Relaxed surfaces of Be2Sn2As3P (C2)

Miller indices refer to the conventional cell with roughly a = 12.6 Å, b = 5.6 Å, c = 5.6 Å, beta = 116.2°. A slab's termination, or an adsorbate's site, needn't be the most stable one. Unless it was free, the lattice is the bulk crystal's, which may come from another functional.

A (11-1) slab (9 As, 6 Be, 3 P and 6 Sn atoms), relaxed in r2SCAN with the first 8 atoms held:
24
Lattice="6.8294 0 0 -2.3151 6.44 0 0 0 24.529" pbc="T T F"
As 5.233 2.565 11.072
Sn 2.827 1.581 11.248
Be 5.058 4.816 11.347
As 0.418 5.43 11.503
P 3.849 5.451 13.064
Sn 6.245 1.543 13.245
Be 1.754 4.826 13.243
As 1.818 2.552 13.457
As 0.691 5.727 7.051
As 5.098 2.061 7.256
Sn -1.496 4.52 7.718
Be 3.068 1.396 7.859
P 1.572 2.228 9.127
Be -0.553 1.652 9.229
Sn 1.668 4.763 9.284
As 4.037 5.823 9.534
As 0.637 5.827 15.014
Sn 5.088 4.791 15.193
Be 2.778 1.634 15.345
As 4.984 2.2 15.449
Be -0.239 1.396 16.737
Sn 1.93 4.499 16.812
P 1.699 2.105 17.206
As 4.146 5.693 17.47

A (100) slab (18 As, 12 Be, 6 P and 12 Sn atoms), relaxed in r2SCAN:
48
Lattice="5.5634 0 0 0 11.1178 0 0 0 31.0604" pbc="T T F"
As 3.552 5.946 7.124
As 2.043 7.964 7.115
Sn 0.66 1.951 8.458
Sn 0.042 6.928 8.468
Be 2.53 9.304 8.845
Be 3.029 4.642 8.857
As 3.974 2.758 9.764
P 1.635 11.057 9.806
P 1.535 5.543 10.024
As 4.037 8.321 10.048
Be 2.788 1.296 11.172
Be 2.747 6.887 11.31
Sn 5.551 4.139 11.388
Sn 0.083 9.808 11.371
As 4.165 0.328 12.726
As 1.417 2.4 12.697
As 1.422 8.043 12.748
As 4.138 5.832 12.76
Sn 2.801 4.092 14.144
Be 5.539 1.411 14.166
Be 5.549 6.975 14.162
Sn 2.842 9.695 14.157
P 4.453 2.745 15.53
As 1.1 5.519 15.526
P 4.472 8.304 15.53
As 1.1 11.088 15.535
Sn 2.801 1.398 16.917
Be 5.539 4.079 16.894
Sn 2.842 6.913 16.903
Be 5.549 9.633 16.898
As 4.165 5.161 18.334
As 1.422 8.564 18.312
As 4.138 10.775 18.3
As 1.417 3.089 18.363
Sn 5.551 1.35 19.672
Sn 0.083 6.8 19.69
Be 2.747 9.721 19.75
Be 2.788 4.194 19.888
As 4.037 8.287 21.012
P 1.535 11.064 21.037
As 3.974 2.732 21.297
P 1.635 5.551 21.255
Be 3.029 0.848 22.204
Be 2.53 7.304 22.215
Sn 0.66 3.539 22.602
Sn 0.042 9.68 22.592
As 2.043 8.643 23.945
As 3.552 10.662 23.937

A (11-1) slab (9 As, 6 Be, 3 P and 6 Sn atoms), relaxed in r2SCAN with the first 8 atoms held:
24
Lattice="6.8294 0 0 -2.3151 6.44 0 0 0 24.516" pbc="T T F"
P 1.583 2.233 11.072
Be -0.512 1.609 11.251
Sn 1.664 4.765 11.254
As 4.067 5.775 11.465
As 5.233 2.565 13.013
Sn 2.827 1.581 13.189
Be 5.058 4.816 13.288
As 0.418 5.43 13.444
P 3.899 5.448 7.126
As 2.008 2.468 7.237
Sn -0.25 1.425 7.687
Be 2.02 4.632 7.774
As 0.658 5.804 9.07
Sn 5.095 4.803 9.25
Be 2.729 1.623 9.292
As 4.926 2.228 9.503
P 3.791 5.465 15.006
Sn 6.251 1.544 15.211
Be 1.694 4.846 15.263
As 1.82 2.568 15.391
Be 3.132 1.369 16.693
Sn -1.41 4.657 16.733
As 0.829 5.684 17.266
As 5.067 2.192 17.461

A (111) slab (12 As, 8 Be, 4 P and 8 Sn atoms), relaxed in r2SCAN with the first 16 atoms held:
32
Lattice="6.8294 0 0 -0.0177 7.8646 0 0 0 24.9606" pbc="T T F"
Sn 6.335 0.911 10.398
Sn 2.917 2.909 10.36
Be 6.352 4.942 10.413
Be 2.827 6.838 10.424
As 4.163 5.098 11.026
P 0.732 6.659 11.048
As 3.929 0.735 11.381
As 0.514 3.119 11.37
Be 4.104 1.008 13.633
Be 0.579 2.904 13.644
Sn 4.069 4.841 13.618
Sn 0.651 6.839 13.58
As 1.915 1.164 14.246
P 5.313 2.725 14.268
As 1.663 4.665 14.601
As 5.078 7.05 14.59
Sn 1.553 4.861 6.828
Sn 4.937 6.783 6.854
Be 1.712 1.007 7.767
As 6.31 1.077 7.789
P 2.883 2.787 7.847
Be 5.016 2.884 7.785
As 6.073 4.753 8.207
As 2.629 6.937 8.198
Sn 2.474 1.001 16.825
Sn 5.872 2.805 16.784
P 3.983 6.728 16.825
As 0.58 5.022 16.909
Be 2.811 4.876 16.976
Be 6.095 6.903 16.973
As 0.173 0.763 18.013
As 3.608 3.084 18.004

A (20-1) slab (18 As, 12 Be, 6 P and 12 Sn atoms), relaxed in r2SCAN:
48
Lattice="5.5634 0 0 0 12.5052 0 0 0 29.1954" pbc="T T F"
As 3.973 11.446 7.036
As 1.362 2.498 7.927
As 3.776 9.059 7.904
Be 5.381 10.631 8.415
Sn 0.224 6.933 8.534
Be 2.792 3.918 8.617
Sn 2.75 0.42 8.912
P 4.047 5.132 9.646
P 1.137 11.236 9.866
Sn 0.037 3.117 10.173
Sn 2.742 9.338 10.299
As 1.273 7.328 11.01
As 4.144 1.123 11.057
Be 2.79 5.65 11.414
Be 5.544 11.911 11.544
As 1.678 3.776 12.101
As 4.452 10.006 12.149
Be 2.808 1.917 12.763
Be 0.03 8.137 12.784
As 1.384 0.173 13.119
As 4.133 6.422 13.084
Sn 5.506 4.389 13.968
Sn 2.714 10.606 13.988
P 3.882 2.542 14.582
P 1.1 8.756 14.614
Sn 5.496 0.692 15.207
Sn 2.725 6.91 15.227
As 1.352 4.877 16.112
As 4.165 11.125 16.077
Be 2.812 3.161 16.412
Be 0.026 9.382 16.432
As 1.67 1.292 17.046
As 4.46 7.523 17.095
Be 2.762 11.893 17.651
Be 0.008 5.649 17.781
As 1.362 10.175 18.138
As 4.055 3.971 18.186
Sn 5.524 1.961 18.897
Sn 2.818 8.181 19.023
P 3.919 0.063 19.329
P 1.266 6.166 19.55
Sn 5.532 10.879 20.283
Be 0.01 7.381 20.578
Sn 3.006 4.365 20.662
Be 2.599 0.668 20.78
As 0.994 2.239 21.291
As 4.143 8.8 21.268
As 1.192 12.358 22.159

A (31-1) slab (12 As, 8 Be, 4 P and 8 Sn atoms), relaxed in r2SCAN with the first 16 atoms held:
32
Lattice="6.8435 0 0 -0.0104 7.8646 0 0 0 24.9699" pbc="T T F"
P 3.837 2.742 10.373
As 0.397 5.114 10.353
As 0.653 0.751 10.703
As 4.058 7.068 10.694
Be 2.832 1.027 11.299
Sn 6.193 2.926 11.305
Sn 2.804 4.86 11.319
Be 6.22 6.855 11.403
As 2.668 1.187 13.567
P 6.099 6.681 13.586
As 6.33 3.142 13.907
As 2.915 4.69 13.916
Sn 5.075 0.934 14.532
Be 5.093 4.966 14.513
Sn 1.611 6.864 14.518
Be 1.649 2.929 14.617
As 5.839 1.086 6.851
P 2.39 6.683 7.026
Be 5.019 2.838 7.88
As 6.21 4.769 8.006
Be 1.585 4.995 7.983
Sn 1.245 0.806 8.126
As 2.837 3.027 8.148
Sn 4.628 6.962 8.115
P 1.401 2.821 16.725
As 4.788 4.982 16.72
As 5.053 0.861 17.147
As 1.606 6.989 17.125
Be 0.432 1.007 17.152
Be 3.828 6.884 17.165
Sn 3.613 2.976 18.102
Sn 0.272 4.784 18.05

A (101) slab (18 As, 12 Be, 6 P and 12 Sn atoms), relaxed in r2SCAN:
48
Lattice="5.5634 0 0 0 15.7458 0 0 0 24.5861" pbc="T T F"
As 4.16 15.457 7.012
As 4.428 3.97 7.185
P 3.89 11.793 7.224
As 4.301 8.147 7.25
Sn 3.011 1.897 7.734
Sn 2.999 6.074 7.762
Be 3.053 9.932 7.791
Be 3.025 13.633 7.752
As 1.275 9.562 9.083
Sn 5.385 11.732 9.178
Be 5.487 3.994 9.298
P 1.01 5.888 9.318
Be 5.446 7.771 9.253
Sn 5.403 15.658 9.343
As 1.542 13.698 9.37
As 1.218 2.139 9.564
As 4.051 3.692 11.063
Be 2.706 1.856 11.325
Sn 2.628 5.872 11.312
As 4.345 7.841 11.288
Sn 2.627 9.831 11.316
Be 2.7 13.782 11.346
P 3.783 15.698 11.312
As 4.096 11.977 11.474
As 1.314 13.503 13.112
Be 5.481 11.698 13.24
As 1.563 1.894 13.298
Sn 5.41 3.863 13.274
Be 5.488 7.879 13.261
P 1.001 9.782 13.274
Sn 5.408 15.649 13.27
As 1.269 6.043 13.524
As 4 7.596 15.022
Sn 2.621 9.823 15.243
As 4.323 11.783 15.216
Be 2.664 1.964 15.333
P 3.792 3.847 15.268
Be 2.706 5.74 15.288
Sn 2.603 13.749 15.408
As 4.056 0.172 15.503
Sn 0.217 3.66 16.824
Be 0.244 11.847 16.834
Be 0.272 15.548 16.795
Sn 0.229 7.837 16.852
As 1.519 1.588 17.336
As 1.646 5.765 17.401
P 1.108 13.687 17.362
As 1.379 10.024 17.574

A (210) slab (18 As, 12 Be, 6 P and 12 Sn atoms), relaxed in r2SCAN with the first 16 atoms held:
48
Lattice="5.5589 0 0 0.0346 15.7765 0 0 0 24.5344" pbc="T T F"
P 2.814 11.089 11.084
Sn 1.389 5 11.243
Be 1.353 1.044 11.327
As 3.11 6.956 11.276
Sn 1.442 8.958 11.258
Be 1.478 12.819 11.27
As 2.518 14.842 11.273
As 2.797 2.808 11.478
P 0.017 1.239 13.056
Be 4.24 2.969 13.242
As 5.281 4.992 13.245
Sn 4.186 10.926 13.215
As 0.347 12.883 13.248
Sn 4.239 14.885 13.23
Be 4.15 6.97 13.299
As 0.035 8.735 13.45
As 2.64 3.001 7.103
P 2.885 15.043 7.083
As 3.213 10.868 7.151
As 3.012 6.588 7.259
Be 1.791 1.052 7.714
Sn 1.809 8.737 7.703
Sn 1.767 12.912 7.705
Be 1.67 4.878 7.82
P 5.562 5.173 9.123
Sn 4.123 3.068 9.183
Be 4.217 6.884 9.234
As 0.292 1.103 9.317
As 5.284 8.91 9.255
Be 4.134 10.88 9.326
Sn 4.192 14.921 9.27
As 5.52 12.665 9.519
P 2.748 7.165 15.016
As 3.079 2.971 15.198
Sn 1.437 4.978 15.22
Be 1.456 8.903 15.249
Sn 1.316 1.032 15.289
As 2.517 10.912 15.265
Be 1.378 12.896 15.321
As 2.822 14.645 15.424
Be 4.548 2.947 16.813
Sn 4.508 6.976 16.776
Sn 4.628 11.146 16.771
Be 4.586 14.911 16.752
P 0.25 13.204 17.189
As 5.464 1.048 17.423
As 0.415 8.995 17.378
As 0.114 4.798 17.516

A (30-1) slab (18 As, 12 Be, 6 P and 12 Sn atoms), relaxed in r2SCAN:
48
Lattice="5.5634 0 0 0 15.7946 0 0 0 24.5493" pbc="T T F"
As 4.143 12.098 7.022
As 4.365 15.747 7.118
As 3.934 3.656 7.228
P 3.861 7.843 7.258
Sn 5.208 5.755 7.724
Be 5.228 1.906 7.756
Sn 5.198 9.863 7.777
Be 5.315 13.882 7.827
As 1.431 2.218 9.064
Sn 2.832 0.009 9.166
Be 2.853 7.897 9.247
Be 2.884 3.955 9.302
As 1.713 5.922 9.298
Sn 2.805 11.941 9.304
P 1.185 13.871 9.377
As 1.488 9.683 9.556
As 4.217 8.13 11.078
Sn 0.016 1.986 11.257
P 3.942 3.951 11.254
Sn 5.562 5.9 11.311
As 4.501 11.874 11.307
Be 0.08 13.864 11.278
Be 0.071 9.9 11.395
As 4.173 15.598 11.437
As 1.391 14.076 13.112
As 1.719 2.005 13.242
Be 2.853 3.979 13.154
Sn 2.78 7.98 13.239
Be 2.862 0.015 13.271
P 1.161 9.928 13.295
Sn 2.797 11.893 13.293
As 1.436 5.75 13.471
As 4.269 4.197 14.994
P 3.966 0.009 15.172
Sn 0.023 1.938 15.246
Be 0.103 9.924 15.247
Be 0.071 5.982 15.302
As 4.495 7.957 15.252
Sn 0.051 13.871 15.383
As 4.213 11.661 15.486
Be 2.533 15.792 16.722
Sn 2.416 4.016 16.772
Sn 2.426 8.124 16.826
Be 2.446 11.973 16.794
P 1.08 6.036 17.291
As 1.152 10.223 17.322
As 1.584 13.927 17.431
As 1.361 1.781 17.528

A (20-1) slab (18 As, 12 Be, 6 P and 12 Sn atoms), relaxed in r2SCAN with the first 24 atoms held:
48
Lattice="6.8435 0 0 2.3208 10.1661 0 0 0 29.8793" pbc="T T F"
As 2.717 2.774 11.824
As 7.3 7.857 11.824
Be 1.698 0.76 12.112
Be 6.28 5.843 12.112
As 6.379 1.044 12.796
As 4.118 6.127 12.796
Be 2.881 4.331 13.48
Be 7.463 9.414 13.48
As 7.546 4.922 13.767
As 5.285 10.005 13.767
Sn 6.242 2.857 14.675
Sn 3.981 7.94 14.675
P 3.886 3.588 15.282
P 8.469 8.671 15.282
Sn 2.853 1.349 15.888
Sn 7.435 6.432 15.888
As 0.446 1.763 16.796
As 5.028 6.846 16.796
Be 4.008 4.833 17.084
Be 8.59 9.916 17.084
As 4.107 0.033 17.767
As 1.846 5.116 17.767
Be 7.452 3.321 18.451
Be 5.191 8.404 18.451
As 6.123 7.309 7.611
Be 8.028 6.565 8.066
As 5.232 1.008 8.657
As 2.94 5.635 8.807
Be 5.23 5.702 8.859
Be 0.496 0.807 9.192
Sn 1.522 3.378 9.552
Sn 6.383 8.996 9.607
P 3.987 9.638 10.31
P 6.203 4.561 10.356
Sn 5.087 2.348 10.909
Sn 2.847 7.379 10.894
As 3.038 9.066 18.697
As 5.221 3.814 18.793
Sn 1.863 6.979 19.603
Sn 3.812 1.772 19.754
P 6.344 7.638 20.186
P 1.514 2.608 20.32
Sn 4.908 5.666 20.576
Sn 0.447 0.361 20.866
Be 6.001 9.131 21.607
As 4.901 0.796 21.913
As 3.038 6.726 22.06
As 4.016 8.907 22.597
